Relaxed crystal structures

Y6Ni2Pt (Immm), relaxed in r2SCAN:
{"group": "Immm", "cell": {"a": 9.399, "b": 9.577, "c": 9.58}, "sites": [["Y", "8l", 0, 0.315, 0.2508], ["Y", "8m", 0.1898, 0, 0.17], ["Y", "8n", 0.2691, 0.3242, 0], ["Ni", "4g", 0, 0.1599, 0], ["Ni", "4i", 0, 0, 0.3832], ["Pt", "2b", 0, 0.5, 0.5], ["Pt", "2d", 0.5, 0, 0.5]]}

Ni4PdPt3 (P4mm), relaxed in r2SCAN:
{"group": "P4mm", "cell": {"a": 2.707, "c": 14.228}, "sites": [["Ni", "1a", 0, 0, 0], ["Ni", "1a", 0, 0, 0.2519], ["Ni", "1a", 0, 0, 0.5039], ["Ni", "1b", 0.5, 0.5, 0.6069], ["Pd", "1a", 0, 0, 0.7307], ["Pt", "1b", 0.5, 0.5, 0.1259], ["Pt", "1b", 0.5, 0.5, 0.3775], ["Pt", "1b", 0.5, 0.5, 0.8767]]}

Ni4PdPt3 (P4/mmm), relaxed in r2SCAN:
{"group": "P4/mmm", "cell": {"a": 2.707, "c": 14.261}, "sites": [["Pd", "1a", 0, 0, 0], ["Ni", "2h", 0.5, 0.5, 0.1249], ["Pt", "2g", 0, 0, 0.2489], ["Ni", "2h", 0.5, 0.5, 0.3746], ["Pt", "1b", 0, 0, 0.5]]}

Ni3Pt4Sn (I4/mmm), relaxed in r2SCAN:
{"group": "I4/mmm", "cell": {"a": 3.931, "c": 14.657}, "sites": [["Ni", "2a", 0, 0, 0], ["Ni", "4e", 0, 0, 0.2483], ["Pt", "8g", 0, 0.5, 0.1325], ["Sn", "2b", 0, 0, 0.5]]}

Ni2PtSi (I4/mcm), relaxed in r2SCAN:
{"group": "I4/mcm", "cell": {"a": 5.056, "c": 7.481}, "sites": [["Ni", "8h", 0.1883, 0.6883, 0], ["Pt", "4a", 0, 0, 0.25], ["Si", "4b", 0, 0.5, 0.25]]}

Ni2PtSi (P4/mbm), relaxed in r2SCAN:
{"group": "P4/mbm", "cell": {"a": 5.056, "c": 3.742}, "sites": [["Ni", "4g", 0.1888, 0.6888, 0], ["Pt", "2b", 0, 0, 0.5], ["Si", "2c", 0, 0.5, 0.5]]}

Pt2NiSi (Pnma), relaxed in r2SCAN:
{"group": "Pnma", "cell": {"a": 5.511, "b": 7.15, "c": 5.44}, "sites": [["Pt", "8d", 0.213, 0.0438, 0.2887], ["Ni", "4c", 0.0129, 0.25, 0.9258], ["Si", "4c", 0.9393, 0.25, 0.5136]]}

Y6Ni2Pt (P-62m), relaxed in r2SCAN:
{"group": "P-62m", "cell": {"a": 7.167, "c": 4.877}, "sites": [["Y", "3f", 0.2721, 0, 0], ["Y", "3g", 0.5942, 0, 0.5], ["Ni", "2c", "1/3", "2/3", 0], ["Pt", "1b", 0, 0, 0.5]]}
